Relaxed structures from a DFT study of one In atom on free-standing monolayer 1T-PtSe2 with two Se vacancies, one in each face and as close as they can be

They can include metastable forms and reference structures, such as a clean host or a free molecule. Learned potentials proposed many of the starting structures, and made any amorphous part.

A slab (InPt16Se30, net moment 1 μB), relaxed in r2SCAN+rVV10:
47
Lattice="14.737 0 0 -7.3685 12.7626 0 0 0 17" pbc="T T F"
Se 0.874 2.582 6.667
Se 11.974 2.621 6.725
Se 4.639 2.681 6.727
Se -0.928 5.832 6.662
Se 2.777 5.845 6.702
Se 10.127 5.849 6.737
Se -2.784 9.047 6.662
Se 0.936 9.052 6.666
Se 4.657 9.11 6.743
Se 8.254 9.063 6.725
Se -4.697 12.233 6.667
Se -0.92 12.249 6.702
Se 2.847 12.245 6.743
Se 8.308 2.658 6.764
Se 6.453 5.87 6.764
Pt 2.707 1.566 7.939
Pt 0.909 4.752 7.976
Pt 11.99 4.756 8.023
Pt -4.626 8.009 8.023
Pt -0.924 7.978 7.973
Pt 2.779 7.996 8.009
Pt -2.8 11.178 7.976
Pt 0.943 11.175 8.008
Pt -0.798 1.477 8.079
Pt 6.433 1.597 8.061
Pt 10.175 1.591 8.087
Pt 4.598 4.777 8.061
Pt 8.296 4.792 8.078
Pt 6.463 8.021 8.087
Pt 4.646 11.193 8.126
Pt -6.491 11.337 8.079
Se 4.522 0.517 9.329
Se -0.89 3.699 9.325
Se 2.707 3.661 9.329
Se -2.75 6.923 9.321
Se 0.907 6.911 9.308
Se -4.612 10.146 9.325
Se -0.932 10.097 9.308
Se 8.297 0.52 9.372
Se 12.067 0.527 9.397
Se 6.443 3.723 9.402
Se 10.155 3.728 9.394
Se 4.596 6.929 9.372
Se 8.304 6.934 9.394
Se 2.729 10.086 9.351
Se 6.488 10.191 9.397
In 0.742 0.43 10.338

A slab (InPt16Se30, net moment 1 μB), relaxed in r2SCAN+rVV10:
47
Lattice="14.737 0 0 -7.3685 12.7626 0 0 0 17" pbc="T T F"
Se 4.713 2.724 7.075
Se 8.286 2.66 7.146
Se 11.899 2.651 7.115
Se 6.444 5.85 7.146
Se 8.243 8.982 7.115
Se -0.91 5.847 7.163
Se 2.759 5.86 7.174
Se 10.13 5.851 7.151
Se -2.762 9.055 7.162
Se 0.94 9.054 7.154
Se 4.647 9.119 7.209
Se -0.916 12.225 7.174
Se 2.85 12.231 7.209
Se 0.83 2.598 7.307
Se -4.706 12.186 7.307
Pt 2.768 1.6 8.543
Pt 6.443 1.602 8.477
Pt 10.11 1.596 8.507
Pt 0.918 4.8 8.525
Pt 4.607 4.783 8.477
Pt 8.288 4.788 8.472
Pt 11.975 4.781 8.479
Pt -0.911 7.985 8.476
Pt 2.785 8.007 8.49
Pt 6.435 7.961 8.507
Pt 10.126 7.983 8.478
Pt -2.754 11.161 8.525
Pt 0.956 11.174 8.49
Pt 4.652 11.197 8.611
Pt 13.662 1.74 8.707
Pt 8.336 10.965 8.706
Se 4.612 0.54 9.832
Se 8.271 0.533 9.826
Se 2.771 3.727 9.833
Se 6.448 3.725 9.804
Se 10.123 3.733 9.81
Se -2.748 6.925 9.807
Se 4.595 6.9 9.826
Se 8.292 6.904 9.81
Se 0.926 6.95 9.823
Se -0.888 10.093 9.823
Se 2.74 10.092 9.845
In 0.784 0.455 9.902
Se 11.905 0.552 9.917
Se -0.931 3.895 9.925
Se -4.463 10.012 9.924
Se 6.429 10.037 9.917

A slab (InPt16Se30, net moment 1 μB), relaxed in r2SCAN+rVV10:
47
Lattice="14.737 0 0 -7.3685 12.7626 0 0 0 17" pbc="T T F"
Se 1.451 2.8 6.828
Se 11.518 2.723 7.047
Se -0.947 5.888 7.145
Pt -0.869 2.438 7.209
Se 4.73 2.669 7.329
Se 2.869 5.914 7.257
Se 10.037 5.889 7.317
Se -2.781 9.032 7.334
Se 0.932 9.044 7.332
Se -4.633 12.147 7.344
Se 8.235 2.635 7.399
Se 6.454 5.863 7.366
Se 8.28 9.006 7.378
Se 4.634 9.111 7.437
Se -0.92 12.224 7.392
Se 2.782 12.176 7.451
Pt 0.974 4.78 8.409
In 13.928 0.219 8.51
Pt 2.813 1.547 8.502
Pt 11.912 4.776 8.496
Pt -0.925 7.947 8.606
Pt 10.088 1.566 8.715
Pt 4.609 4.768 8.659
Pt 8.266 4.786 8.697
Pt 2.771 7.966 8.667
Pt 6.459 8 8.73
Pt 10.126 7.97 8.692
Pt -2.77 11.128 8.689
Pt 0.905 11.125 8.725
Pt -6.379 11.156 8.739
Pt 6.426 1.565 8.753
Pt 4.553 11.125 8.839
Se -0.885 3.477 9.396
Se 2.691 3.666 9.848
Se -2.726 6.835 9.923
Se 0.889 6.81 9.893
Se 4.489 0.499 10.001
Se 6.426 3.718 10.048
Se 10.154 3.739 9.961
Se 4.596 6.893 10.005
Se 8.295 6.904 10.036
Se -0.936 10.024 10.018
Se 8.273 0.482 10.086
Se -4.51 10.036 10.089
Se 2.586 9.961 10.141
Se 6.501 10.125 10.08
Se 11.834 0.492 10.172

A slab (InPt16Se30, net moment 1 μB), relaxed in r2SCAN+rVV10:
47
Lattice="14.737 0 0 -7.3685 12.7626 0 0 0 17" pbc="T T F"
Se 1.43 2.831 6.836
Se 11.512 2.75 6.99
Pt -0.89 2.426 7.117
Se -0.925 5.873 7.144
Se 2.872 5.915 7.245
Se 4.694 2.649 7.319
Se 6.465 5.849 7.339
Se 10.056 5.888 7.3
Se -2.785 9.02 7.297
Se 0.948 9.04 7.291
Se -4.684 12.151 7.313
Se 8.241 2.62 7.37
Se 8.283 9.004 7.36
Se 4.673 9.106 7.396
Se -0.923 12.215 7.356
Se 2.83 12.181 7.392
Pt 0.996 4.782 8.411
Pt 2.789 1.553 8.491
Pt 11.93 4.76 8.474
Pt 4.617 4.76 8.634
Pt -0.915 7.948 8.569
Pt 2.786 7.978 8.641
Pt -2.794 11.131 8.632
In 14.071 0.456 8.735
Pt 6.423 1.556 8.72
Pt 10.1 1.561 8.674
Pt 8.28 4.772 8.667
Pt 6.47 7.979 8.713
Pt 10.136 7.963 8.675
Pt 0.932 11.135 8.666
Pt 8.283 11.148 8.715
Pt 4.608 11.121 8.808
Se -0.863 3.529 9.496
Se 2.707 3.665 9.842
Se 10.168 3.723 9.925
Se -2.707 6.837 9.903
Se 0.901 6.839 9.875
Se 4.484 0.482 9.972
Se 8.286 0.477 10.042
Se 6.436 3.704 10.019
Se 4.603 6.883 9.981
Se 8.308 6.884 10.017
Se -0.93 10.046 9.967
Se 2.683 10.038 10.037
Se -4.549 10.07 10.025
Se 6.496 10.093 10.074
Se 11.821 0.468 10.164
